Relaxed structures from a DFT study of these cases:
- Cu on Ga's site with added H near the interface of amorphous Al2O3 on amorphous InGaZnO4
- Cu on Ga's site near the interface of amorphous Al2O3 on amorphous InGaZnO4

They can include metastable forms and reference structures, such as a clean host or a free molecule. Learned potentials proposed many of the starting structures, and made any amorphous part.

A periodic cell (Al52Ga20In20O158Zn20), relaxed in r2SCAN:
270
Lattice="11 0 0 0 11 0 0 0 25.6374" pbc="T T T"
Ga 8.284 3.664 0.248
O 7.538 9.415 0.201
O 0.251 9.863 0.17
In 2.528 3.848 0.49
Zn 3.513 0.507 0.642
Zn 6.917 0.189 0.679
O 5.691 7.129 0.702
Ga 5.643 5.193 0.995
O 8.965 5.225 1.05
In 9.391 9.015 1
O 5.758 3.102 1.142
In 10.936 6.058 1.063
In 3.502 7.415 1.081
O 1.347 7.664 1.093
O 3.801 5.298 1.287
O 9.066 2.561 1.527
Zn 10.965 2.832 1.649
O 3.272 9.832 1.599
O 0.372 0.895 1.706
O 3.074 2.111 1.718
Zn 1.41 9.594 1.777
O 0.936 4.423 2.159
O 5.771 0.18 2.367
O 9.745 7.433 2.427
O 8.756 10.489 2.444
Ga 5.64 2.021 2.564
O 6.385 5.363 2.737
Zn 8.527 5.712 2.906
O 4.219 7.691 3.039
Ga 10.339 0.197 3.053
Zn 8.715 2.767 3.379
Ga 2.766 1.945 3.51
O 0.436 9.667 3.477
In 4.175 9.86 3.465
O 7.045 2.022 3.804
O 1.279 6.702 3.752
In 6.134 7.25 3.799
Ga 10.856 7.851 3.842
Zn 4.965 4.601 3.9
Ga 1.457 4.854 3.938
O 4.528 2.574 3.977
In 7.333 10.888 4.128
O 9.393 4.357 4.234
O 10.009 1.413 4.384
O 1.554 2.959 4.383
O 2.89 0.377 4.5
O 5.961 9.305 4.498
O 3.243 5.049 4.625
Zn 3.1 7.016 4.579
O 7.984 6.769 4.657
Zn 1.529 9.891 5.137
O 3.111 8.822 5.239
Zn 10.79 3.174 5.272
O 6.221 4.184 5.389
Ga 5.782 2.385 5.516
O 8.715 10.091 5.48
O 10.583 8.023 5.615
O 5.212 6.814 5.691
O 0.812 4.84 5.909
In 8.243 4.896 5.897
O 6.515 0.796 5.981
In 8.551 8.163 6.254
In 9.876 0.57 6.401
In 4.921 8.726 6.382
Zn 2.92 0.896 6.529
In 2.715 4.002 6.518
Zn 0.077 6.44 6.651
O 0.715 10.551 6.738
O 4.338 2.469 6.835
O 9.812 2.734 6.908
Zn 5.643 5.383 6.972
O 9.129 6.335 7.262
O 4.27 10.5 7.342
O 1.813 2.296 7.431
O 6.812 8.766 7.498
O 7.279 4.314 7.717
O 3.845 5.26 7.715
O 1.279 7.425 7.799
In 6.697 10.875 7.842
Ga 0.697 9.152 8.005
O 8.659 0.614 8.095
In 0.176 3.126 8.539
In 8.091 2.62 8.62
Ga 4.479 2.269 8.717
O 10.031 9.156 8.849
O 6.173 1.638 8.945
Zn 8.28 5.605 8.955
Ga 3.616 10.114 9.024
O 6.121 6.216 9.156
Zn 1.659 6.284 9.271
O 1.825 9.89 9.272
Ga 4.487 5.431 9.448
O 9.439 4.02 9.533
In 6.66 8.2 9.649
O 3.6 0.885 9.664
O 1.5 4.302 9.668
O 4.631 8.806 9.732
O 10.851 1.455 9.832
Zn 1.554 0.707 9.915
O 4.228 3.616 9.971
O 7.186 10.216 10.02
In 9.309 10.957 10.073
O 8.43 7.12 10.316
O 3.317 6.499 10.36
Ga 10.057 8.05 10.351
O 8.243 1.738 10.672
O 0.449 6.97 10.696
Zn 6.519 0.91 10.895
Ga 2.583 3.474 10.944
Ga 3.85 8.054 11.296
In 9.54 3.126 11.54
O 9.957 9.508 11.538
O 2.089 1.755 11.656
Zn 3.724 0.561 11.812
O 3.146 9.752 11.834
Zn 7.93 6.348 12.091
O 5.66 7.913 12.146
O 5.277 1.532 12.197
In 1.362 5.992 12.261
O 5.876 6.449 12.35
O 0.039 4.282 12.399
O 2.861 4.507 12.383
O 8.214 4.536 12.404
O 2.929 7.37 12.833
O 10.127 1.412 12.866
Ga 0.942 1.368 13.11
Zn 4.352 5.361 13.082
O 8.257 7.896 13.271
Ga 9.773 9.012 13.296
Ga 2.177 9.094 13.285
O 0.471 8.145 13.636
Ga 5.844 2.282 13.747
Ga 6.595 8.514 13.83
O 1.527 10.799 13.883
O 7.657 2.34 14.001
O 5.777 4.17 13.953
O 6.349 10.259 14.05
Al 7.911 4.126 14.074
Al 0.123 4.099 14.157
O 1.067 2.649 14.383
O 1.08 5.583 14.399
In 9.224 1.142 14.827
O 9.557 10.033 14.775
O 9.533 3.889 14.897
O 3.114 9.149 14.967
O 7.527 5.599 15.058
O 3.974 5.82 15.13
Al 0.656 7.155 15.135
O 5.672 7.577 15.231
O 5.241 1.533 15.354
Al 5.741 5.439 15.375
Al 3.763 7.587 15.57
Al 2.002 10.422 15.623
Al 6.169 10.988 15.615
O 3.026 3.454 15.856
O 10.134 7.274 15.929
Al 2.371 5.114 15.993
O 2.073 7.016 16.148
Al 1.392 2.521 16.158
O 7.77 0.382 16.256
O 2.259 0.991 16.289
Al 8.493 6.558 16.268
O 8.065 8.355 16.338
Al 9.755 9.057 16.318
O 0.57 9.566 16.322
Al 4.519 2.794 16.447
O 10.507 1.871 16.464
O 0.643 4.226 16.463
Al 9.8 3.573 16.744
O 5.672 4.166 16.682
O 5.492 9.797 16.744
Al 6.413 8.192 16.937
O 7.989 2.859 17.265
O 8.931 5.123 17.258
O 6.812 6.401 17.382
O 4.126 7.712 17.391
Al 7.204 4.425 17.587
O 2.763 10.145 17.654
Al 7.839 1.201 17.805
O 2.59 5.204 17.818
O 4.277 1.946 17.948
Al 4.261 9.384 17.921
Al 1.026 9.571 18.039
O 1.526 2.503 18.102
Al 2.629 1.037 18.151
Al 2.706 6.892 18.241
O 10.098 9.111 18.361
Al 1.128 4.312 18.461
O 10.266 3.457 18.562
O 1.352 7.976 18.624
O 6.445 0.526 18.679
O 9.287 0.807 18.75
Al 10.866 1.768 18.687
O 6.667 8.515 18.724
O 0.851 0.15 18.82
O 0.092 5.741 18.833
Al 9.429 5.026 19.186
Al 7.188 6.806 19.17
Al 10.679 7.412 19.241
O 7.407 4.751 19.335
O 8.929 6.856 19.331
Al 5.092 1.514 19.489
Al 9.449 10.276 19.603
O 4.531 9.373 19.684
Al 6.364 9.973 19.828
O 3.324 0.865 19.884
O 3.426 6.756 19.894
O 1.835 4.223 20.254
O 5.926 6.399 20.368
O 0.42 1.844 20.465
O 5.955 2.799 20.452
O 7.988 10.149 20.509
Al 0.957 0.137 20.713
Al 4.805 7.753 20.729
Al 6.129 4.621 20.766
O 5.549 0.358 20.912
O 9.732 4.699 20.915
O 2.075 9.725 20.85
Al 2.913 5.449 20.96
O 0.071 7.455 20.974
O 10.44 10.269 21.025
Al 3.74 10.474 20.97
Al 1.285 2.995 21.402
O 6.173 8.78 21.47
O 4.335 4.563 21.605
Al 1.654 8.119 21.735
Al 6.564 1.659 21.81
Al 0.029 5.749 21.771
O 3.595 8.173 22.017
O 1.798 6.233 22.096
Al 7.58 9.59 22.139
O 8.235 2.301 22.211
O 7.165 4.816 22.285
O 2.661 2.419 22.447
Al 8.853 4.154 22.36
O 0.973 0.39 22.526
O 0.409 3.931 22.588
Al 10.592 10.168 22.838
O 3.843 10.899 22.769
Al 4.098 3.354 22.889
O 6.987 0.074 23.024
O 9.042 9.023 22.972
O 5.573 2.384 23.113
O 9.764 5.884 23.067
O 0.754 8.79 23.237
Al 2.435 0.832 23.285
Al 4.121 7.836 23.638
Al 6.559 5.693 23.7
O 4.999 6.364 23.673
Al 9.248 7.402 23.731
Al 5.335 10.758 23.733
Al 8.65 1.639 23.823
O 9.965 0.477 24.146
O 9.291 3.478 24.161
O 7.556 7.098 24.191
O 5.338 9.055 24.239
Al 0.08 3.873 24.283
O 3.998 3.397 24.667
O 2.809 8 24.765
O 2.116 0.527 24.947
Al 5.668 2.567 24.996
Al 1.022 8.339 24.97
O 7.467 1.895 25.145
O 6.658 4.521 25.075
O 5.173 0.739 25.216
O 0.996 5.085 25.151
O 10.25 7.603 25.178
Al 6.521 8.146 25.202
O 0.554 2.536 25.335
Al 0.399 0.699 25.467
